Relaxed structures from a DFT study of the step O-H* + O-Hf(C5H5)(NMe2)2* → (O)2Hf(C5H5)(NMe2)* + HNMe2 (earlier: HfCp(NMe2)3 binds at O-H and loses NMe2 as HNMe2) on amorphous SiO2 with 4.1 OH per nm²

They can include metastable forms, forms that only their symmetry keeps from distorting, and reference structures, such as a clean host or a free molecule. Many lattices were held, and may come from another functional. Learned potentials proposed many of the starting structures, and made any amorphous part.

A slab (9 C, 28 H, 1 Hf, 2 N, 60 O and 29 Si atoms), relaxed in r2SCAN+rVV10 with the first 34 atoms held:
129
Lattice="12.0481 0 0 -0.1842 12.0409 0 0 0 24" pbc="T T F"
H 6.495 8.504 4.75
H 5.891 4.253 4.939
H 1.397 2.37 4.971
H 11.44 11.547 4.986
O 0.269 11.59 5.368
O 0.771 2.226 5.683
O 8.161 3.645 5.842
H 10.634 4.226 5.962
Si 6.606 3.958 6.186
Si 6.571 8.685 6.199
Si 0.771 0.764 6.404
O 7.192 10.182 6.494
H 2.94 4.14 6.634
Si 9.444 3.98 6.777
O 7.549 7.546 6.842
O 5.076 8.57 6.836
O 5.941 2.668 6.898
O 2.237 0.405 6.96
O 6.488 5.182 7.231
O 9.145 0.083 7.454
O 11.695 0.874 7.534
O 9.067 5.368 7.56
O 3.884 10.753 7.625
O 9.703 2.679 7.701
Si 7.654 6.183 7.718
Si 7.948 10.878 7.75
Si 3.326 0.06 8.096
Si 10.2 1.178 8.051
Si 4.285 9.267 8.062
O 8.806 9.659 8.397
O 2.968 8.441 8.585
O 6.863 11.426 8.851
O 5.329 9.28 9.312
O 2.308 11.819 9.435
Si 3.014 4.29 8.076
O 3.004 5.886 8.208
O 4.471 1.164 8.411
Si 5.365 2.515 8.42
O 4.383 3.748 8.743
O 1.803 3.571 8.883
O 7.317 6.419 9.285
Si 2.848 7.019 9.317
O 6.528 2.618 9.56
O 10.347 1.093 9.653
O 1.398 6.796 10.014
Si 9.197 9.473 9.966
O 11.726 3.278 10.292
O 4.132 7.024 10.324
O 10.681 9.998 10.253
Si 1.294 3.305 10.4
O 9.038 3.182 10.519
O 9.001 7.958 10.463
Si 7.106 11.489 10.456
Si 10.448 2.363 10.666
Si 7.656 7.081 10.713
Si 4.96 8.397 10.659
O 7.962 0.859 10.8
Si 7.608 2.433 10.761
Si 2.006 0.278 10.892
O 8.172 10.354 10.855
O 1.946 1.915 10.968
O 0.33 11.784 11.128
O 6.404 7.989 11.247
O 1.708 4.576 11.357
Si 1.176 6.119 11.477
O 5.859 11.317 11.473
O 3.965 9.253 11.597
Si 11.413 10.581 11.572
O 7.948 6.04 11.91
O 2.763 11.622 12.021
O 11.716 6.123 12.081
O 0.213 9.319 12.128
O 10.718 1.841 12.158
O 7.125 2.768 12.27
O 1.965 7.171 12.448
O 10.343 11.236 12.621
Si 3.368 10.272 12.705
Si 1.167 8.446 13.11
Si 5.955 11.272 13.125
Si 10.323 0.707 13.25
H 8.019 10.405 13.252
H 2.447 3.339 13.381
Si 8.279 6.428 13.465
O 9.737 7.158 13.492
O 8.768 1.001 13.605
Si 7.379 1.865 13.626
Si 11.225 6.543 13.597
O 2.283 9.486 13.632
O 7.134 10.255 13.609
O 6.237 0.724 13.696
O 4.572 10.675 13.688
H 7.032 8.265 13.9
H 0.83 2.963 13.974
O 7.145 7.334 14.148
O 0.167 7.728 14.172
C 1.889 3.019 14.268
O 8.434 5.059 14.345
O 11.286 0.782 14.523
H 2.204 1.998 14.528
H 9.371 4.873 14.54
O 11.24 5.258 14.57
H 3.998 4.583 14.716
H 7.541 3.708 14.806
O 7.234 2.786 14.928
H 11.342 1.587 15.11
N 2.099 3.951 15.378
C 3.513 4.161 15.608
H 4.025 3.216 15.836
Hf 0.301 4.49 16.084
H 3.675 4.85 16.438
N 11.491 2.642 16.515
H 9.554 3.503 16.46
H 9.565 1.754 16.635
H 11.769 7.548 16.632
H 2.288 6.828 16.848
H 1.222 1.594 16.93
C 10.091 2.672 16.931
H 11.796 0.622 17.076
C 0.095 6.717 17.211
C 0.178 1.616 17.252
C 1.451 6.334 17.321
H 9.988 2.782 18.023
H 10.287 5.805 18.046
C 11.366 5.795 17.952
C 1.514 5.18 18.146
H 0.154 1.802 18.337
H 2.408 4.636 18.415
C 0.196 4.851 18.539
H 11.956 4.016 19.162

A slab (9 C, 28 H, 1 Hf, 2 N, 60 O and 29 Si atoms), relaxed in rev-vdW-DF2 with the first 34 atoms held:
129
Lattice="12.0481 0 0 -0.1842 12.0409 0 0 0 24" pbc="T T F"
H 6.495 8.504 4.75
H 5.891 4.253 4.939
H 1.397 2.37 4.971
H 11.44 11.547 4.986
O 0.269 11.59 5.368
O 0.771 2.226 5.683
O 8.161 3.645 5.842
H 10.634 4.226 5.962
Si 6.606 3.958 6.186
Si 6.571 8.685 6.199
Si 0.771 0.764 6.404
O 7.192 10.182 6.494
H 2.94 4.14 6.634
Si 9.444 3.98 6.777
O 7.549 7.546 6.842
O 5.076 8.57 6.836
O 5.941 2.668 6.898
O 2.237 0.405 6.96
O 6.488 5.182 7.231
O 9.145 0.083 7.454
O 11.695 0.874 7.534
O 9.067 5.368 7.56
O 3.884 10.753 7.625
O 9.703 2.679 7.701
Si 7.654 6.183 7.718
Si 7.948 10.878 7.75
Si 3.326 0.06 8.096
Si 10.2 1.178 8.051
Si 4.285 9.267 8.062
O 8.806 9.659 8.397
O 2.968 8.441 8.585
O 6.863 11.426 8.851
O 5.329 9.28 9.312
O 2.308 11.819 9.435
Si 2.997 4.286 8.079
O 2.935 5.892 8.201
O 4.477 1.167 8.431
Si 5.366 2.531 8.436
O 4.385 3.778 8.764
O 1.788 3.532 8.879
O 7.309 6.402 9.301
Si 2.824 7.02 9.336
O 6.533 2.641 9.581
O 10.349 1.092 9.669
Si 9.21 9.461 9.973
O 1.368 6.829 10.061
O 11.726 3.3 10.322
O 4.134 6.995 10.33
O 10.705 9.995 10.261
Si 1.305 3.301 10.422
O 9.029 7.932 10.475
Si 7.106 11.484 10.471
O 9.038 3.207 10.562
Si 10.449 2.366 10.697
Si 7.665 7.063 10.739
Si 4.958 8.385 10.669
O 7.964 0.862 10.839
Si 7.6 2.448 10.803
Si 2.029 0.272 10.917
O 8.179 10.341 10.876
O 1.974 1.917 11.009
O 0.344 11.78 11.177
O 6.411 7.99 11.274
O 1.744 4.579 11.377
Si 1.177 6.118 11.528
O 5.855 11.303 11.504
O 3.944 9.23 11.616
Si 11.415 10.57 11.612
O 7.948 6.024 11.958
O 2.803 11.631 12.056
O 10.738 1.844 12.2
O 11.712 6.095 12.153
O 0.202 9.288 12.176
O 7.098 2.787 12.318
O 1.983 7.155 12.521
Si 3.383 10.26 12.748
O 10.327 11.223 12.665
Si 1.17 8.437 13.181
Si 5.981 11.256 13.168
Si 10.329 0.71 13.303
H 8.075 10.403 13.278
H 2.464 3.384 13.426
Si 8.261 6.433 13.528
O 9.729 7.172 13.562
O 8.768 1.023 13.667
Si 7.361 1.881 13.687
Si 11.22 6.531 13.678
O 2.282 9.5 13.699
O 7.185 10.248 13.651
O 4.604 10.624 13.744
O 6.222 0.719 13.754
H 0.852 2.952 14.038
H 7.034 8.299 13.963
O 7.111 7.349 14.202
C 1.921 3.034 14.321
O 0.172 7.719 14.265
O 8.418 5.063 14.43
O 11.305 0.767 14.583
H 2.271 2.009 14.563
H 9.369 4.889 14.637
O 11.217 5.24 14.668
H 4.012 4.635 14.775
H 7.52 3.733 14.88
O 7.194 2.804 15
H 11.358 1.574 15.19
N 2.121 3.955 15.447
C 3.537 4.185 15.67
H 4.072 3.235 15.875
Hf 0.316 4.477 16.175
H 3.702 4.863 16.519
N 11.53 2.606 16.616
H 9.562 3.426 16.602
H 11.805 7.552 16.737
H 9.621 1.665 16.796
H 2.335 6.811 16.928
H 1.304 1.586 16.975
C 10.136 2.607 17.07
H 11.89 0.576 17.157
C 0.26 1.586 17.328
C 0.134 6.708 17.313
C 1.492 6.314 17.409
C 11.402 5.783 18.058
H 10.058 2.724 18.171
C 1.556 5.151 18.23
H 10.317 5.801 18.163
H 0.263 1.766 18.423
H 2.456 4.597 18.492
C 0.235 4.826 18.634
H -0.055 3.985 19.264

A slab (9 C, 28 H, 1 Hf, 2 N, 60 O and 29 Si atoms), relaxed in PBEsol with the first 34 atoms held:
129
Lattice="12.0481 0 0 -0.1842 12.0409 0 0 0 24" pbc="T T F"
H 6.495 8.504 4.75
H 5.891 4.253 4.939
H 1.397 2.37 4.971
H 11.44 11.547 4.986
O 0.269 11.59 5.368
O 0.771 2.226 5.683
O 8.161 3.645 5.842
H 10.634 4.226 5.962
Si 6.606 3.958 6.186
Si 6.571 8.685 6.199
Si 0.771 0.764 6.404
O 7.192 10.182 6.494
H 2.94 4.14 6.634
Si 9.444 3.98 6.777
O 7.549 7.546 6.842
O 5.076 8.57 6.836
O 5.941 2.668 6.898
O 2.237 0.405 6.96
O 6.488 5.182 7.231
O 9.145 0.083 7.454
O 11.695 0.874 7.534
O 9.067 5.368 7.56
O 3.884 10.753 7.625
O 9.703 2.679 7.701
Si 7.654 6.183 7.718
Si 7.948 10.878 7.75
Si 3.326 0.06 8.096
Si 10.2 1.178 8.051
Si 4.285 9.267 8.062
O 8.806 9.659 8.397
O 2.968 8.441 8.585
O 6.863 11.426 8.851
O 5.329 9.28 9.312
O 2.308 11.819 9.435
Si 3.005 4.288 8.089
O 2.96 5.894 8.205
O 4.473 1.168 8.413
Si 5.366 2.527 8.428
O 4.391 3.773 8.764
O 1.798 3.553 8.902
O 7.32 6.399 9.3
Si 2.833 7.02 9.338
O 6.532 2.62 9.571
O 10.361 1.089 9.662
Si 9.201 9.467 9.974
O 1.382 6.806 10.06
O 11.73 3.296 10.327
O 4.131 7.005 10.338
O 10.693 9.991 10.279
Si 1.305 3.302 10.434
O 9.044 3.197 10.538
O 9.025 7.938 10.462
Si 7.108 11.483 10.468
Si 10.452 2.36 10.687
Si 7.666 7.073 10.732
Si 4.959 8.39 10.664
O 7.987 0.853 10.811
Si 7.613 2.431 10.776
Si 2.021 0.269 10.911
O 8.167 10.335 10.88
O 1.962 1.91 11.008
O 0.344 11.765 11.164
O 6.408 7.987 11.26
O 1.742 4.568 11.401
Si 1.193 6.113 11.534
O 5.859 11.334 11.504
O 3.967 9.241 11.621
Si 11.415 10.566 11.619
O 7.958 6.054 11.961
O 2.794 11.627 12.044
O 10.731 1.838 12.187
O 11.739 6.086 12.175
O 0.198 9.287 12.187
O 7.106 2.772 12.283
O 1.998 7.164 12.507
Si 3.385 10.268 12.738
O 10.349 11.226 12.682
Si 1.18 8.435 13.172
Si 5.971 11.287 13.164
Si 10.332 0.714 13.299
H 8.059 10.463 13.306
Si 8.281 6.492 13.518
O 9.762 7.2 13.541
O 8.76 0.988 13.631
O 7.164 10.267 13.648
Si 7.381 1.885 13.656
H 2.41 3.658 13.679
Si 11.238 6.541 13.686
O 2.294 9.497 13.685
O 4.592 10.664 13.738
O 6.225 0.743 13.762
H 7.09 8.398 13.926
H 0.823 3.082 14.243
O 7.162 7.445 14.176
O 0.205 7.712 14.272
O 8.422 5.135 14.44
C 1.887 3.21 14.546
O 11.283 0.814 14.587
H 9.383 4.983 14.647
H 2.286 2.187 14.708
O 11.181 5.264 14.691
H 7.601 3.784 14.775
O 7.274 2.851 14.936
H 11.299 1.612 15.228
H 3.942 4.77 15.285
N 2.014 4.033 15.742
C 3.394 4.249 16.095
H 3.92 3.287 16.268
Hf 0.139 4.478 16.276
N 11.394 2.57 16.625
H 9.383 3.275 16.557
H 9.546 1.523 16.743
H 11.62 7.53 16.794
H 1.199 1.635 17.039
C 9.998 2.492 17.037
H 3.477 4.856 17.01
H 11.826 0.553 17.138
C 0.141 1.58 17.345
H 2.097 6.746 17.281
C 11.914 6.674 17.404
C 1.196 6.259 17.655
H 9.949 5.784 18.012
C 11.04 5.752 18.037
H 9.884 2.592 18.139
H 0.089 1.738 18.445
C 1.147 5.085 18.456
C 11.834 4.774 18.696
H 2.005 4.509 18.806
H 11.459 3.924 19.269

A slab (7 C, 21 H, 1 Hf, 1 N, 60 O and 29 Si atoms), relaxed in r2SCAN+rVV10 with the first 34 atoms held:
119
Lattice="12.0481 0 0 -0.1842 12.0409 0 0 0 24" pbc="T T F"
H 6.495 8.504 4.75
H 5.891 4.253 4.939
H 1.397 2.37 4.971
H 11.44 11.547 4.986
O 0.269 11.59 5.368
O 0.771 2.226 5.683
O 8.161 3.645 5.842
H 10.634 4.226 5.962
Si 6.606 3.958 6.186
Si 6.571 8.685 6.199
Si 0.771 0.764 6.404
O 7.192 10.182 6.494
H 2.94 4.14 6.634
Si 9.444 3.98 6.777
O 7.549 7.546 6.842
O 5.076 8.57 6.836
O 5.941 2.668 6.898
O 2.237 0.405 6.96
O 6.488 5.182 7.231
O 9.145 0.083 7.454
O 11.695 0.874 7.534
O 9.067 5.368 7.56
O 3.884 10.753 7.625
O 9.703 2.679 7.701
Si 7.654 6.183 7.718
Si 7.948 10.878 7.75
Si 3.326 0.06 8.096
Si 10.2 1.178 8.051
Si 4.285 9.267 8.062
O 8.806 9.659 8.397
O 2.968 8.441 8.585
O 6.863 11.426 8.851
O 5.329 9.28 9.312
O 2.308 11.819 9.435
Si 3.007 4.298 8.08
O 2.997 5.895 8.214
O 4.471 1.166 8.411
Si 5.359 2.52 8.417
O 4.378 3.752 8.739
O 1.799 3.594 8.904
O 7.323 6.421 9.286
Si 2.847 7.023 9.33
O 6.527 2.633 9.551
O 10.353 1.098 9.651
Si 9.199 9.477 9.966
O 1.411 6.794 10.054
O 10.684 10.008 10.242
O 11.733 3.282 10.315
O 4.136 7.029 10.33
Si 1.303 3.317 10.425
O 9.044 3.192 10.51
O 9.005 7.963 10.468
Si 7.112 11.495 10.454
Si 7.613 2.443 10.741
Si 10.451 2.367 10.663
Si 7.662 7.079 10.716
Si 4.966 8.4 10.662
O 7.967 0.87 10.775
Si 2.016 0.292 10.89
O 8.181 10.365 10.858
O 1.965 1.925 10.968
O 0.335 11.807 11.116
O 6.412 7.992 11.247
O 1.713 4.574 11.4
Si 1.193 6.12 11.523
Si 11.443 10.582 11.548
O 5.872 11.334 11.482
O 3.978 9.263 11.602
O 7.949 6.029 11.908
O 2.776 11.635 12.014
O 11.736 6.127 12.142
O 0.273 9.325 12.061
O 10.695 1.824 12.152
O 7.126 2.766 12.254
O 1.978 7.18 12.492
O 10.394 11.213 12.636
Si 3.378 10.289 12.703
Si 1.183 8.479 13.108
Si 5.958 11.286 13.133
Si 10.308 0.681 13.229
H 8.02 10.421 13.254
O 8.734 0.925 13.544
Si 8.273 6.414 13.466
O 9.72 7.183 13.481
Si 7.39 1.845 13.59
Si 11.229 6.619 13.627
O 2.292 9.52 13.635
O 7.139 10.273 13.62
O 6.22 0.742 13.712
O 4.579 10.685 13.692
H 7.05 8.288 13.861
O 7.149 7.361 14.132
O 0.138 7.837 14.168
O 8.426 5.079 14.371
O 11.181 0.849 14.565
H 7.462 3.756 14.625
O 11.273 5.41 14.695
O 7.354 2.813 14.88
H 10.921 1.657 15.078
Hf 9.804 4.768 15.818
N 10.433 2.863 16.337
H 0.345 3.678 16.314
H 9.958 7.854 16.384
H 7.498 6.809 16.538
H 0.282 1.944 16.625
H 8.609 1.9 16.753
C 11.82 2.896 16.824
H 10.041 0.88 16.967
C 8.374 6.434 17.049
C 9.674 6.979 16.954
C 9.644 1.896 17.096
C 10.549 6.16 17.717
H 11.615 6.309 17.83
H 11.868 3.078 17.908
C 8.443 5.275 17.86
H 7.617 4.617 18.1
H 9.661 2.121 18.174
C 9.784 5.116 18.287
H 10.159 4.324 18.92

A slab (7 C, 21 H, 1 Hf, 1 N, 60 O and 29 Si atoms), relaxed in rev-vdW-DF2 with the first 34 atoms held:
119
Lattice="12.0481 0 0 -0.1842 12.0409 0 0 0 24" pbc="T T F"
H 6.495 8.504 4.75
H 5.891 4.253 4.939
H 1.397 2.37 4.971
H 11.44 11.547 4.986
O 0.269 11.59 5.368
O 0.771 2.226 5.683
O 8.161 3.645 5.842
H 10.634 4.226 5.962
Si 6.606 3.958 6.186
Si 6.571 8.685 6.199
Si 0.771 0.764 6.404
O 7.192 10.182 6.494
H 2.94 4.14 6.634
Si 9.444 3.98 6.777
O 7.549 7.546 6.842
O 5.076 8.57 6.836
O 5.941 2.668 6.898
O 2.237 0.405 6.96
O 6.488 5.182 7.231
O 9.145 0.083 7.454
O 11.695 0.874 7.534
O 9.067 5.368 7.56
O 3.884 10.753 7.625
O 9.703 2.679 7.701
Si 7.654 6.183 7.718
Si 7.948 10.878 7.75
Si 3.326 0.06 8.096
Si 10.2 1.178 8.051
Si 4.285 9.267 8.062
O 8.806 9.659 8.397
O 2.968 8.441 8.585
O 6.863 11.426 8.851
O 5.329 9.28 9.312
O 2.308 11.819 9.435
Si 2.989 4.296 8.082
O 2.927 5.902 8.205
O 4.475 1.17 8.432
Si 5.359 2.537 8.431
O 4.38 3.785 8.759
O 1.785 3.559 8.904
O 7.317 6.404 9.303
Si 2.824 7.024 9.348
O 6.532 2.657 9.571
O 10.353 1.097 9.667
Si 9.215 9.466 9.973
O 1.386 6.825 10.104
O 10.708 10.01 10.25
O 11.734 3.303 10.346
O 4.142 6.997 10.332
Si 1.315 3.315 10.451
O 9.035 7.938 10.482
Si 7.112 11.49 10.469
O 9.042 3.217 10.553
Si 10.452 2.371 10.694
Si 7.673 7.061 10.743
Si 4.965 8.387 10.671
O 7.966 0.874 10.813
Si 7.604 2.458 10.782
Si 2.043 0.287 10.916
O 8.191 10.354 10.879
O 1.996 1.927 11.009
O 0.353 11.804 11.168
O 6.42 7.991 11.275
O 1.746 4.577 11.427
O 5.869 11.313 11.51
Si 1.196 6.121 11.578
O 3.953 9.235 11.618
Si 11.447 10.572 11.59
O 7.954 6.01 11.955
O 2.823 11.643 12.047
O 0.262 9.293 12.107
O 10.713 1.828 12.192
O 11.731 6.107 12.212
O 7.094 2.784 12.3
O 1.995 7.166 12.568
Si 3.394 10.274 12.744
O 10.383 11.202 12.686
Si 1.185 8.473 13.18
Si 5.985 11.259 13.174
Si 10.311 0.687 13.284
H 8.078 10.407 13.275
Si 8.255 6.409 13.531
O 8.728 0.945 13.602
Si 7.363 1.856 13.647
O 9.711 7.189 13.56
Si 11.228 6.609 13.709
O 2.288 9.537 13.702
O 7.193 10.256 13.661
O 4.615 10.62 13.746
O 6.2 0.726 13.762
H 7.053 8.307 13.936
O 7.115 7.36 14.191
O 0.142 7.835 14.263
O 8.411 5.069 14.454
O 11.191 0.855 14.63
H 7.429 3.772 14.707
O 11.274 5.395 14.79
O 7.291 2.818 14.954
H 10.909 1.66 15.161
Hf 9.792 4.766 15.914
N 10.418 2.849 16.447
H 0.355 3.63 16.434
H 9.956 7.871 16.461
H 7.479 6.828 16.625
H 0.253 1.888 16.766
H 8.56 1.914 16.837
C 11.805 2.86 16.95
C 9.668 6.992 17.038
H 9.981 0.858 17.06
C 8.362 6.449 17.138
C 9.6 1.889 17.194
C 10.546 6.171 17.806
H 11.62 6.319 17.919
H 11.846 3.053 18.042
C 8.429 5.29 17.959
H 7.595 4.631 18.205
H 9.61 2.108 18.282
C 9.775 5.127 18.386
H 10.151 4.333 19.029

A slab (7 C, 21 H, 1 Hf, 1 N, 60 O and 29 Si atoms), relaxed in PBEsol with the first 34 atoms held:
119
Lattice="12.0481 0 0 -0.1842 12.0409 0 0 0 24" pbc="T T F"
H 6.495 8.504 4.75
H 5.891 4.253 4.939
H 1.397 2.37 4.971
H 11.44 11.547 4.986
O 0.269 11.59 5.368
O 0.771 2.226 5.683
O 8.161 3.645 5.842
H 10.634 4.226 5.962
Si 6.606 3.958 6.186
Si 6.571 8.685 6.199
Si 0.771 0.764 6.404
O 7.192 10.182 6.494
H 2.94 4.14 6.634
Si 9.444 3.98 6.777
O 7.549 7.546 6.842
O 5.076 8.57 6.836
O 5.941 2.668 6.898
O 2.237 0.405 6.96
O 6.488 5.182 7.231
O 9.145 0.083 7.454
O 11.695 0.874 7.534
O 9.067 5.368 7.56
O 3.884 10.753 7.625
O 9.703 2.679 7.701
Si 7.654 6.183 7.718
Si 7.948 10.878 7.75
Si 3.326 0.06 8.096
Si 10.2 1.178 8.051
Si 4.285 9.267 8.062
O 8.806 9.659 8.397
O 2.968 8.441 8.585
O 6.863 11.426 8.851
O 5.329 9.28 9.312
O 2.308 11.819 9.435
Si 2.995 4.296 8.091
O 2.953 5.902 8.206
O 4.473 1.17 8.413
Si 5.358 2.532 8.423
O 4.382 3.775 8.76
O 1.788 3.576 8.915
O 7.33 6.401 9.303
Si 2.833 7.023 9.346
O 6.53 2.641 9.558
O 10.362 1.095 9.661
Si 9.201 9.473 9.977
O 1.393 6.809 10.088
O 11.734 3.298 10.348
O 4.136 7.006 10.34
O 10.69 10.011 10.274
O 9.044 3.208 10.534
Si 1.31 3.315 10.453
O 9.026 7.946 10.475
Si 7.11 11.49 10.466
Si 10.451 2.365 10.685
Si 7.671 7.071 10.739
Si 4.962 8.391 10.666
O 7.982 0.867 10.786
Si 7.611 2.444 10.756
Si 2.03 0.285 10.908
O 8.173 10.348 10.884
O 1.981 1.923 11.003
O 0.344 11.797 11.153
O 6.412 7.987 11.263
O 1.743 4.572 11.43
O 5.866 11.342 11.508
Si 1.207 6.119 11.566
O 3.973 9.247 11.622
Si 11.44 10.577 11.601
O 7.959 6.041 11.965
O 2.802 11.637 12.037
O 0.253 9.302 12.123
O 10.704 1.827 12.184
O 11.75 6.107 12.206
O 7.09 2.775 12.264
O 2.007 7.174 12.539
Si 3.39 10.28 12.734
O 10.401 11.215 12.708
Si 1.192 8.467 13.164
Si 5.965 11.291 13.168
Si 10.299 0.7 13.282
H 8.054 10.483 13.321
Si 8.272 6.461 13.529
O 8.703 0.914 13.552
Si 7.366 1.861 13.612
O 9.744 7.198 13.55
Si 11.25 6.603 13.701
O 2.297 9.527 13.688
O 7.161 10.279 13.662
O 4.594 10.66 13.74
O 6.186 0.755 13.762
H 7.105 8.397 13.908
O 7.164 7.449 14.176
O 0.174 7.814 14.259
O 8.39 5.127 14.468
O 11.129 0.91 14.647
H 7.508 3.807 14.63
O 11.272 5.383 14.771
O 7.348 2.851 14.892
H 10.814 1.719 15.172
Hf 9.785 4.793 15.897
N 10.345 2.858 16.421
H 0.263 3.677 16.477
H 7.757 7.131 16.494
H 10.369 7.809 16.556
H 0.185 1.923 16.745
H 8.483 1.929 16.772
H 9.904 0.869 17.012
C 11.71 2.879 16.953
C 9.519 1.9 17.145
C 8.538 6.621 17.064
C 9.91 6.968 17.081
C 8.374 5.446 17.845
C 10.597 6.01 17.879
H 7.436 4.908 18.001
H 11.722 3.038 18.053
H 11.671 5.995 18.073
H 9.514 2.112 18.237
C 9.644 5.076 18.359
H 9.854 4.214 18.996
